Relaxed surfaces of C2H2NS (P21/c)

Miller indices refer to the conventional cell with roughly a = 4.2 Å, b = 14.5 Å, c = 9.8 Å, beta = 99.8°. A slab's termination, or an adsorbate's site, needn't be the most stable one. Unless it was free, the lattice is the bulk crystal's, which may come from another functional.

A (102) slab (64 C, 64 H, 32 N and 32 S atoms), relaxed in r2SCAN+rVV10:
192
Lattice="13.9246 0 0 0 14.5765 0 0 0 24.0364" pbc="T T F"
S 5.799 9.268 6.832
S 12.762 12.597 6.832
H 0.423 0.213 7.01
H 7.385 7.075 7.01
N 8.011 7.863 7.128
C 7.427 9.127 7.103
C 0.464 12.738 7.103
N 1.048 14.001 7.128
S 2.911 1.299 7.336
S 9.873 5.989 7.336
C 9.322 7.567 7.33
C 8.342 10.194 7.332
C 1.38 11.671 7.332
C 2.36 14.297 7.33
H 1.011 10.656 7.359
H 7.974 11.208 7.359
H 5.805 3.353 7.529
H 12.768 3.935 7.529
N 10.125 8.642 7.519
C 9.655 9.919 7.533
C 2.693 11.946 7.533
N 3.162 13.223 7.519
H 1.298 3.407 7.745
H 8.261 3.881 7.745
H 11.119 8.473 7.743
H 10.4 10.683 7.718
H 3.438 11.182 7.718
H 4.156 13.391 7.743
H 5.071 1.17 7.798
C 6.557 2.604 7.751
C 13.52 4.684 7.751
H 12.033 6.119 7.798
N 6.083 1.343 7.923
C 7.879 2.878 7.874
C 0.917 4.41 7.874
N 13.045 5.945 7.923
C 6.88 0.29 8.238
C 8.776 1.823 8.202
C 1.814 5.466 8.202
C 13.842 6.999 8.238
N 8.203 0.582 8.346
N 1.24 6.706 8.346
S 10.42 2.017 8.424
S 3.458 5.272 8.424
S 13.252 8.545 8.478
S 6.29 13.32 8.478
H 1.847 7.478 8.673
H 8.809 14.387 8.673
H 11.303 0.239 9.571
H 4.341 7.049 9.571
S 2.734 9.272 9.712
S 9.696 12.593 9.712
S 13.8 1.321 9.93
S 6.838 5.967 9.93
N 4.941 7.826 9.896
N 11.903 14.039 9.896
C 4.371 9.075 9.989
C 11.333 12.789 9.989
C 6.251 7.53 10.081
C 13.213 14.334 10.081
C 5.256 10.129 10.339
C 12.219 11.735 10.339
N 7.043 8.585 10.396
N 0.081 13.28 10.396
H 2.729 3.362 10.452
H 9.691 3.926 10.452
C 6.571 9.85 10.529
H 11.841 10.729 10.453
H 4.878 11.136 10.453
C 13.533 12.015 10.529
H 1.989 1.172 10.633
H 8.951 6.116 10.633
H 8.041 8.409 10.606
H 1.079 13.456 10.606
C 3.465 2.605 10.692
H 12.13 3.409 10.72
H 5.168 3.879 10.72
C 10.428 4.683 10.692
N 2.988 1.344 10.839
C 4.787 2.875 10.843
C 11.75 4.414 10.843
N 9.95 5.945 10.839
H 7.305 10.603 10.791
H 0.342 11.262 10.791
C 3.783 0.279 11.112
C 10.745 7.009 11.112
C 5.676 1.812 11.159
C 12.638 5.476 11.159
N 5.101 0.567 11.258
N 12.063 6.722 11.258
S 10.159 8.571 11.254
S 3.197 13.293 11.254
S 7.322 1.993 11.39
S 0.359 5.295 11.39
H 12.67 7.505 11.548
H 5.708 14.359 11.548
H 8.216 0.217 12.489
H 1.254 7.071 12.489
S 13.565 9.281 12.646
S 6.603 12.583 12.646
S 10.728 1.283 12.782
S 3.765 6.005 12.782
N 1.862 7.855 12.778
N 8.824 14.01 12.778
C 3.179 7.568 12.925
C 1.287 9.1 12.878
C 8.249 12.764 12.878
C 10.142 14.297 12.925
H 13.582 3.314 13.245
H 6.62 3.974 13.245
N 3.974 8.632 13.198
C 2.175 10.163 13.193
C 9.137 11.702 13.193
N 10.937 13.233 13.198
C 3.497 9.893 13.344
H 8.757 10.697 13.316
H 1.795 11.167 13.316
C 10.459 11.972 13.344
H 12.845 1.121 13.431
H 5.883 6.168 13.431
H 4.973 8.46 13.403
H 11.935 13.404 13.403
C 0.392 2.562 13.507
C 7.354 4.726 13.507
N 13.844 1.296 13.641
H 9.046 3.44 13.584
H 2.084 3.848 13.584
N 6.882 5.992 13.641
H 4.233 10.651 13.585
H 11.196 11.214 13.585
C 1.706 2.841 13.697
C 8.668 4.447 13.697
C 0.712 0.242 13.956
C 2.591 1.787 14.047
C 9.554 5.501 14.047
C 7.674 7.046 13.956
N 2.022 0.538 14.141
N 8.984 6.751 14.141
S 7.087 8.609 14.107
S 0.125 13.256 14.107
S 4.228 1.984 14.324
S 11.19 5.304 14.324
H 9.584 7.527 14.466
H 2.621 14.338 14.466
H 5.115 0.189 15.364
H 12.078 7.099 15.364
S 7.635 1.256 15.558
S 0.672 6.032 15.558
S 10.467 9.305 15.613
S 3.505 12.56 15.613
N 12.684 7.87 15.69
N 5.722 13.995 15.69
C 0.083 7.578 15.798
C 12.111 9.111 15.835
C 5.148 12.754 15.835
C 7.045 14.287 15.798
N 0.88 8.631 16.114
N 7.842 13.234 16.114
H 1.892 8.458 16.239
C 13.007 10.166 16.162
C 6.045 11.698 16.162
H 8.854 13.407 16.239
H 9.768 1.185 16.293
H 10.487 3.395 16.318
H 3.525 3.893 16.318
H 2.806 6.103 16.293
C 0.405 9.893 16.286
H 5.664 10.696 16.291
H 12.626 11.169 16.291
C 7.367 11.972 16.286
N 10.762 1.354 16.517
C 11.232 2.631 16.503
C 4.269 4.657 16.503
N 3.8 5.935 16.517
H 1.157 10.641 16.507
H 8.119 11.223 16.507
C 11.565 0.279 16.706
C 12.545 2.905 16.705
H 5.951 3.368 16.678
H 12.913 3.92 16.678
C 5.582 4.383 16.705
C 4.602 7.009 16.706
S 4.051 8.587 16.7
S 11.014 13.278 16.7
N 12.876 0.575 16.909
C 13.46 1.839 16.933
C 6.498 5.449 16.933
N 5.914 6.713 16.909
H 6.539 7.501 17.026
H 13.502 14.363 17.026
S 1.163 1.979 17.204
S 8.125 5.309 17.204

A (010) slab (16 C, 16 H, 8 N and 8 S atoms), relaxed in r2SCAN+rVV10:
48
Lattice="4.1955 0 0 -1.8247 9.4623 0 0 0 28.5651" pbc="T T F"
H -1.21 7.038 6.82
H 1.548 9.027 7.422
C 2.61 7.196 7.819
C 1.832 8.259 8.129
S -0.33 4.896 8.578
C 2.932 6.246 8.835
S 1.354 1.634 9.339
N 1.342 8.429 9.385
H 0.757 9.265 9.569
N 2.417 6.53 10.082
H -0.349 3.5 10.39
C 1.615 7.576 10.403
H 2.594 5.844 10.837
C 0.752 1.86 10.882
N -0.121 2.86 11.169
H 1.711 0.262 11.77
N 1.099 1.079 11.936
S 1.011 7.796 11.949
C 3.57 3.161 12.412
S 2.545 4.468 12.608
C 0.629 1.278 13.193
C -0.223 2.298 13.466
H 0.979 0.58 13.944
H 2.685 7.189 14.097
H 3.598 2.457 14.468
H 0.066 5.312 14.621
C -1.136 7.029 15.099
C -0.283 6.009 15.372
S 1.633 9.199 15.957
C 2.657 7.893 16.153
S 1.924 3.065 16.616
N 0.186 5.81 16.629
H 0.799 4.993 16.795
N -1.034 7.591 17.396
H 3.506 1.112 17.728
C -0.16 6.592 17.683
C 2.527 2.845 18.162
H -1.262 8.231 18.175
N 3.33 1.799 18.483
H 1.669 4.534 18.996
N 2.254 3.698 19.18
S 0.441 6.366 19.226
C 3.845 1.515 19.73
S 0.582 0.165 19.987
C 2.744 3.527 20.436
C 3.522 2.465 20.747
H 2.461 4.296 21.143
H -0.298 2.307 21.745

A (100) slab (48 C, 48 H, 24 N and 24 S atoms), relaxed in r2SCAN+rVV10:
144
Lattice="9.6366 0 0 0 14.5765 0 0 0 27.4223" pbc="T T F"
S 4.94 1.731 6.868
S 0.121 5.557 6.868
H 7.602 3.564 7.357
H 2.784 3.724 7.357
C 3.434 1.659 7.545
C 8.253 5.629 7.545
C 2.526 2.744 7.724
C 7.344 4.545 7.724
H 8.394 7.64 7.902
H 3.576 14.224 7.902
N 2.956 0.44 8.009
N 7.775 6.848 8.009
C 1.346 2.534 8.355
C 6.165 4.754 8.355
H 0.623 3.324 8.525
H 5.442 3.965 8.525
C 1.795 0.211 8.674
C 6.613 7.077 8.674
N 1.002 1.3 8.823
N 5.82 5.988 8.823
H 0.09 1.183 9.291
H 4.909 6.105 9.291
S 6.234 8.597 9.259
S 1.416 13.268 9.259
H 4.125 8.373 9.901
H 8.944 13.492 9.901
S 7.623 1.378 10.144
S 2.805 5.911 10.144
N 3.181 8.544 10.287
N 7.999 13.32 10.287
H 3.605 10.566 10.437
H 8.423 11.299 10.437
C 2.37 7.479 10.518
C 7.188 14.386 10.518
C 2.858 9.81 10.643
C 7.677 12.054 10.643
S 3.931 2.04 10.973
S 8.75 5.248 10.973
N 1.174 7.786 11.093
N 5.992 14.079 11.093
H 5.329 0.286 11.223
H 0.511 7.002 11.223
C 1.674 10.095 11.244
C 6.493 11.769 11.244
C 0.761 9.038 11.496
C 5.58 12.827 11.496
H 6.253 10.761 11.553
H 1.434 11.103 11.553
H 6.605 3.397 11.737
H 1.786 3.891 11.737
C 2.467 1.829 11.752
C 7.285 5.459 11.752
C 1.557 2.88 12.041
C 6.376 4.409 12.041
H 7.553 7.492 12.003
H 2.735 14.373 12.003
N 2.068 0.573 12.146
N 6.886 6.715 12.146
S 8.92 9.242 12.25
S 4.102 12.623 12.25
C 0.402 2.589 12.691
C 5.22 4.699 12.691
C 0.921 0.265 12.8
C 5.739 7.023 12.8
H 9.297 3.337 12.944
H 4.478 3.951 12.944
N 0.109 1.318 13.064
N 4.927 5.97 13.064
S 5.366 8.595 13.241
S 0.547 13.269 13.241
H 8.819 1.137 13.488
H 4.001 6.151 13.488
H 3.253 8.426 13.934
H 8.071 13.439 13.934
S 6.706 1.307 14.181
S 1.888 5.981 14.181
N 2.327 8.607 14.358
N 7.145 13.258 14.358
H 2.775 10.625 14.478
H 7.593 11.24 14.478
C 1.514 7.553 14.623
C 6.332 14.311 14.623
C 2.033 9.877 14.731
C 6.852 11.988 14.731
S 3.152 1.954 15.172
S 7.97 5.334 15.172
N 0.367 7.861 15.277
N 5.185 14.003 15.277
H 4.518 0.204 15.42
H 9.337 7.085 15.42
C 0.878 10.168 15.381
C 5.696 11.697 15.381
C 9.605 9.118 15.671
H 5.467 10.685 15.686
H 0.649 11.179 15.686
C 4.786 12.747 15.671
C 1.674 1.749 15.927
H 5.819 3.473 15.869
H 1.001 3.815 15.869
C 6.492 5.539 15.927
C 0.761 2.807 16.179
C 5.579 4.481 16.179
H 6.742 7.575 16.199
H 1.924 14.29 16.199
N 1.261 0.497 16.329
N 6.079 6.791 16.329
S 8.14 9.328 16.45
S 3.322 12.536 16.45
C 9.213 2.522 16.779
C 4.395 4.766 16.779
C 0.065 0.191 16.904
C 4.884 7.098 16.904
H 8.467 3.278 16.986
H 3.648 4.01 16.986
N 8.891 1.256 17.135
N 4.073 6.032 17.135
S 4.448 8.666 17.278
S 9.267 13.199 17.278
H 7.946 1.084 17.521
H 3.128 6.204 17.521
H 2.345 8.471 18.131
H 7.163 13.394 18.131
S 5.837 1.308 18.163
S 1.019 5.98 18.163
N 1.433 8.588 18.599
N 6.252 13.277 18.599
C 0.64 7.499 18.748
C 5.458 14.366 18.748
H 1.812 10.612 18.898
H 6.63 11.253 18.898
C 1.089 9.823 19.067
C 5.907 12.042 19.067
N 9.115 7.729 19.413
N 4.297 14.136 19.413
H 3.677 0.352 19.52
H 8.496 6.936 19.52
C 9.546 10.032 19.698
C 4.728 11.833 19.698
C 8.637 8.947 19.878
C 3.819 12.918 19.878
H 4.469 10.852 20.065
H 9.288 11.013 20.065
S 7.132 9.02 20.555
S 2.314 12.845 20.555

A (110) slab (48 C, 48 H, 24 N and 24 S atoms), relaxed in r2SCAN+rVV10:
144
Lattice="9.6366 0 0 0.7944 15.1475 0 0 0 25.8248" pbc="T T F"
S 5.595 2.997 6.624
S 4.418 7.261 7.015
H 4.306 0.688 7.152
C 4.133 2.72 7.341
N 3.686 1.412 7.492
S 0.684 6.398 7.561
H 5.697 9.597 7.552
H 8.137 4.436 7.673
H 3.472 4.754 7.744
C 3.233 3.704 7.848
C 3.972 8.595 7.877
N 4.798 9.687 8.003
C 2.554 0.996 8.112
C 7.926 5.294 8.291
S 3.002 14.516 8.294
C 2.081 3.313 8.441
C 8.856 6.367 8.355
H 2.1 7.962 8.395
N 2.778 8.733 8.529
N 1.759 1.993 8.569
H 1.357 4.012 8.841
C 4.503 10.773 8.757
H 5.258 11.545 8.816
H 0.854 1.75 8.997
H 6.023 4.59 8.993
C 6.775 5.369 9.001
N 8.465 7.434 9.137
H 0.936 14.6 9.07
H 10.15 12.334 9.169
H 9.153 8.192 9.275
C 2.387 9.796 9.305
C 3.321 10.862 9.417
N 9.633 14.325 9.406
C 9.358 13.002 9.486
C 7.975 0.142 9.82
S 8.351 1.768 9.794
N 6.498 6.454 9.774
C 7.322 7.524 9.857
H 3.094 11.72 10.035
C 8.169 12.554 9.964
S 0.899 9.782 10.076
H 7.964 11.496 10.052
H 5.582 6.495 10.25
N 7.573 14.825 10.276
C 7.203 13.503 10.394
H 6.086 0.394 10.562
S 4.707 2.143 10.779
S 6.968 8.883 10.782
S 3.477 6.144 10.975
S 5.716 13.093 11.037
H 4.334 14.848 11.227
N 2.858 0.412 11.54
C 3.237 1.731 11.461
H 4.885 8.514 11.483
S 9.498 5.313 11.671
H 7.313 3.364 11.838
H 2.518 3.729 11.923
C 3.128 7.508 11.88
C 2.303 2.671 11.974
N 3.968 8.571 11.958
C 2.505 15.087 12.087
S 2.167 13.447 12.163
C 7.099 4.242 12.431
C 1.14 2.217 12.506
C 8.033 5.312 12.476
H 1.291 6.865 12.485
N 0.867 0.889 12.563
N 1.979 7.629 12.594
C 3.695 9.677 12.695
H 4.455 10.45 12.684
H 9.58 0.6 12.927
H 0.377 2.874 12.904
H 9.26 11.153 12.921
H 9.694 13.427 12.898
H 5.182 3.578 13.141
C 5.941 4.35 13.13
N 7.657 6.398 13.231
H 8.345 7.162 13.34
C 1.604 8.715 13.349
C 8.496 11.81 13.319
N 8.769 13.138 13.262
C 2.538 9.785 13.394
S 7.47 0.58 13.662
C 7.926 14.088 13.738
N 5.669 5.456 13.867
C 6.509 6.519 13.945
H 7.118 10.298 13.902
C 7.333 11.356 13.851
H 2.324 10.663 13.987
S 9.775 8.714 14.154
H 4.752 5.513 14.342
N 6.779 13.615 14.285
C 6.399 12.296 14.364
H 6.097 14.326 14.598
S 3.921 0.934 14.788
S 6.159 7.883 14.85
S 2.669 5.144 15.043
S 4.929 11.884 15.046
H 3.55 13.633 15.263
C 2.434 0.524 15.431
N 2.858 14.35 15.549
H 4.055 7.532 15.575
S 8.737 4.245 15.749
H 6.542 2.307 15.789
H 1.672 2.531 15.773
C 1.467 1.473 15.861
C 2.315 6.503 15.967
S 1.286 12.26 16.031
C 1.662 13.885 16.004
N 3.139 7.573 16.051
C 0.278 1.025 16.339
C 6.316 3.165 16.407
N 0.798 14.849 16.418
C 7.25 4.231 16.52
H 0.483 5.835 16.55
H 9.123 1.693 16.655
N 1.171 6.593 16.688
C 2.862 8.658 16.824
H 3.614 9.437 16.832
H 8.783 12.277 16.828
H 9.495 14.574 16.755
H 4.378 2.482 17.009
H 8.28 10.015 16.984
C 5.134 3.254 17.068
N 6.858 5.294 17.296
N 7.877 12.034 17.256
H 7.536 6.065 17.43
C 7.556 10.714 17.384
C 0.78 7.66 17.47
C 1.711 8.733 17.534
S 7.429 14.658 17.531
C 7.083 13.031 17.713
N 4.839 4.34 17.822
C 5.665 5.432 17.948
C 6.403 10.323 17.977
H 6.165 9.274 18.081
H 1.5 9.591 18.152
H 3.94 4.43 18.273
S 8.953 7.629 18.263
N 5.95 12.615 18.333
C 5.504 11.307 18.484
H 5.331 13.339 18.673
S 5.219 6.766 18.81
S 4.042 11.03 19.201

A (120) slab (48 C, 48 H, 24 N and 24 S atoms), relaxed in r2SCAN+rVV10 with the first 58 atoms held:
144
Lattice="9.6366 0 0 1.5888 16.7439 0 0 0 26.2167" pbc="T T F"
N 2.848 0.246 10.85
S 2.924 14.809 10.948
C 7.31 7.624 11.041
C 3.244 1.54 11.097
C 2.369 9.933 11.061
H 5.562 6.532 11.176
H 10.022 12.394 11.183
C 3.286 16.412 11.276
C 3.292 10.967 11.369
S 3.483 5.986 11.747
C 9.273 12.938 11.745
H 10.481 14.602 11.71
C 2.321 2.338 11.824
H 7.368 3.035 11.843
S 10.525 9.735 11.813
N 0.87 0.48 11.98
H 2.55 3.373 12.035
H 7.881 11.343 11.956
N 9.561 14.237 12.011
H 3.063 11.682 12.147
C 1.158 1.779 12.245
S 9.543 4.982 12.178
S 6.948 8.731 12.244
C 8.11 12.379 12.167
H 9.586 0.115 12.281
C 7.139 3.75 12.622
C 8.734 15.049 12.715
H 0.409 2.323 12.808
H 4.869 8.185 12.815
C 8.062 4.784 12.93
C 7.187 13.176 12.894
C 3.121 7.093 12.95
S 9.096 16.651 13.043
H 5.227 2.914 13.143
N 7.583 14.47 13.14
C 5.977 3.677 13.318
N 3.948 8.115 13.283
H 1.29 6.307 13.368
S 5.707 12.634 13.452
H 6.903 15.096 13.604
N 1.97 7.027 13.665
N 7.666 5.662 13.912
H 4.322 14.337 13.973
S 3.93 0.056 14.125
H 8.346 6.383 14.209
N 5.688 4.574 14.294
C 3.66 9.013 14.259
H 4.409 9.775 14.434
N 3.642 14.963 14.437
S 2.129 12.782 14.534
C 6.515 5.597 14.627
C 1.574 7.905 14.647
C 4.039 16.257 14.683
H 4.768 4.505 14.762
H 9.228 10.367 14.769
C 2.491 14.384 14.862
C 2.497 8.94 14.955
S 9.731 7.708 15.399
H 4.225 1.683 6.692
S 5.5 4.06 6.81
N 3.603 2.285 7.216
C 4.042 3.586 7.429
S 2.149 0.088 7.459
C 2.479 1.706 7.711
H 10.927 14.373 7.769
C 3.143 4.389 8.191
H 8.104 5.15 8.169
S 4.373 8.003 8.217
C 10.13 14.919 8.256
H 1.702 16.588 8.256
N 1.681 2.538 8.424
H 3.379 5.428 8.375
H 8.714 13.334 8.38
S 10.3 7.07 8.534
N 10.403 16.221 8.515
C 8.939 14.366 8.595
C 1.995 3.845 8.659
H 0.781 2.174 8.77
C 7.9 5.832 8.98
C 7.938 0.304 9.144
H 1.27 4.404 9.239
H 5.609 10.226 9.179
C 7.956 15.174 9.239
C 8.837 6.852 9.301
C 3.933 9.107 9.361
S 8.295 1.892 9.51
H 5.993 4.99 9.496
N 8.331 16.481 9.466
C 6.751 5.739 9.692
N 4.736 10.174 9.684
S 6.456 14.624 9.712
H 2.092 8.334 9.776
H 6.046 0.367 9.904
N 2.764 9.064 10.069
N 8.455 7.699 10.32
H 5.1 16.369 10.36
S 4.722 2.078 10.533
H 9.147 8.396 10.636
N 6.483 6.604 10.706
C 4.444 11.068 10.658
H 5.172 11.85 10.831
C 8.476 10.9 15.342
H 9.653 12.59 15.256
C 1.51 0.321 15.378
S 2.689 4.008 15.445
H 6.555 1.139 15.508
N 1.65 15.205 15.544
H 1.723 1.367 15.555
H 7.129 9.281 15.608
N 8.752 12.213 15.588
H 2.27 9.654 15.731
S 6.162 6.703 15.828
C 7.338 10.324 15.798
H 10.362 14.842 15.833
C 1.925 16.511 15.776
S 8.764 3.019 15.895
H 9.2 0.335 16.278
C 6.337 1.834 16.306
C 7.93 13.021 16.298
H 4.126 6.173 16.501
C 2.346 5.146 16.637
C 6.417 11.098 16.561
S 8.239 14.643 16.569
H 4.392 1.052 16.742
C 7.279 2.842 16.653
N 6.814 12.412 16.776
C 5.156 1.781 16.973
H 0.479 4.438 17.015
N 3.202 6.138 16.966
S 4.974 10.578 17.186
N 1.182 5.126 17.329
H 6.175 12.993 17.304
N 6.901 3.704 17.651
H 7.573 4.441 17.935
C 2.931 7.054 17.938
N 4.876 2.666 17.96
H 3.716 7.781 18.11
C 5.713 3.693 18.331
C 0.782 6.04 18.286
H 3.979 2.659 18.422
C 1.754 7.036 18.603
S 8.911 5.95 18.97
H 1.523 7.769 19.36
S 5.296 4.794 19.482

A (031) slab (48 C, 48 H, 24 N and 24 S atoms), relaxed in r2SCAN+rVV10 with the first 74 atoms held:
144
Lattice="4.1955 0 0 -1.2785 31.9106 0 0 0 29.6601" pbc="T T F"
C 0.864 19.606 11.43
C 2.053 12.305 11.684
H 0 23.956 11.787
S -0.155 20.863 11.852
S 1.598 29.873 11.992
S -0.212 5.318 12.063
N 0.336 14.384 12.203
C 2.215 17.732 12.201
C 2.553 7.64 12.295
H -0.272 15.191 12.427
N 1.354 18.761 12.398
C 0.757 1.558 12.626
H 1.343 9.38 12.659
H 0.452 31.649 12.685
C 2.965 6.394 12.838
H 3.868 3.25 12.956
C 1.703 8.42 13.01
C 1.641 12.59 13.014
N 1.123 0.39 13.211
C 0.791 13.625 13.231
H 0.662 26.429 13.221
N 4.091 2.319 13.347
H 1.131 18.986 13.383
S 2.778 16.789 13.466
H -0.913 28.343 13.603
H 2.005 11.985 13.833
S 2.51 23.539 13.97
N 2.475 6.099 14.089
H -0.039 21.342 14.054
N 1.248 8.027 14.226
H 0.431 13.899 14.215
C 0.302 26.703 14.205
C 0.668 -0.003 14.426
C -0.549 27.738 14.423
H 2.698 5.168 14.48
C 3.601 2.024 14.598
C 1.614 6.859 14.811
H 0.64 8.679 14.751
H -0.251 30.948 14.777
N -0.262 21.567 15.038
H 1.365 25.137 15.009
C 4.013 0.777 15.141
C 3.072 22.596 15.236
N 0.757 25.944 15.233
S 2.582 3.099 15.373
S 3.69 10.455 15.445
H 1.093 16.372 15.649
S 1.247 19.465 15.584
C -0.96 28.023 15.752
C 0.228 20.722 16.007
H 3.649 0.463 16.11
S 2.216 29.28 16.175
S 1.052 6.38 16.314
S 2.159 13.736 16.386
N 2.707 22.801 16.525
C 0.391 26.149 16.523
C 0.729 16.057 16.617
H 2.099 23.608 16.749
N -0.47 27.179 16.721
C 3.128 9.975 16.948
H -0.094 8.156 17.007
H -0.482 17.797 16.982
C 1.14 14.811 17.16
H 2.044 11.667 17.278
C -0.122 16.837 17.332
C -0.184 21.007 17.336
H 0.116 2.936 17.543
N 3.494 8.808 17.533
C 3.162 22.042 17.553
N 2.267 10.736 17.669
H -0.693 27.403 17.705
S 0.953 25.207 17.788
H 2.737 4.849 17.925
H 0.18 20.403 18.156
S 2.083 25.606 6.921
H -0.636 31.527 7.072
S 0.279 28.834 7.687
C -1.009 31.214 8.034
C 1.441 25.137 8.359
H 3.376 1.102 8.497
H 2.502 23.421 8.478
C -0.669 29.914 8.516
H 0.282 26.783 8.668
C 3.672 0.102 8.785
H 2.39 17.917 8.893
N 1.799 23.953 8.969
N 0.52 25.859 9.069
H 0.873 19.9 9.283
S 0.146 15.152 9.652
H 1.865 13.008 9.766
N -1.183 29.603 9.759
C 2.069 18.237 9.877
N 1.902 31.593 9.982
C 1.247 19.295 10.094
H -0.993 28.657 10.125
C 1.314 23.539 10.168
C 0.003 25.543 10.295
H 2.584 0.34 10.52
H 1.697 22.598 10.542
C 2.194 30.381 10.51
N 1.566 13.18 10.719
H 3.151 16.68 10.677
C 0.407 24.288 10.842
C 0.705 14.202 10.917
N 2.552 17.501 10.904
S 1.34 2.055 11.14
S -1.037 26.593 11.075
S 3.067 11.085 11.206
H 2.906 7.938 11.321
S 0.65 31.888 18.294
N 0.646 14.501 18.4
H 2.242 29.655 18.382
C 3.935 3.2 18.524
N -0.579 16.436 18.544
H 2.807 22.339 18.532
C 3.083 4.232 18.745
C 3.033 8.413 18.75
H 0.871 13.564 18.787
C 1.799 10.462 18.941
H 3.382 7.445 19.09
C -0.248 15.23 19.132
H 2.946 16.985 19.061
H 0.806 1.628 19.32
N 2.05 29.903 19.368
N 0.188 2.423 19.547
C 2.202 9.202 19.471
C 1.236 30.972 19.564
S 0.833 11.546 19.746
S -0.701 27.757 19.945
C 2.635 4.496 20.071
C 2.553 29.068 20.342
H 1.855 8.904 20.447
S 1.617 5.715 20.544
S 3.305 14.762 20.568
C 4.003 2.604 20.832
N 0.941 31.242 20.861
N 3.116 3.61 21.027
H 1.628 0.153 21.079
C 2.212 29.426 21.68
C 1.423 30.506 21.895
H 2.809 3.764 21.979
S 0.382 1.68 22.106
H 2.579 28.821 22.494
H 1.126 30.849 22.877
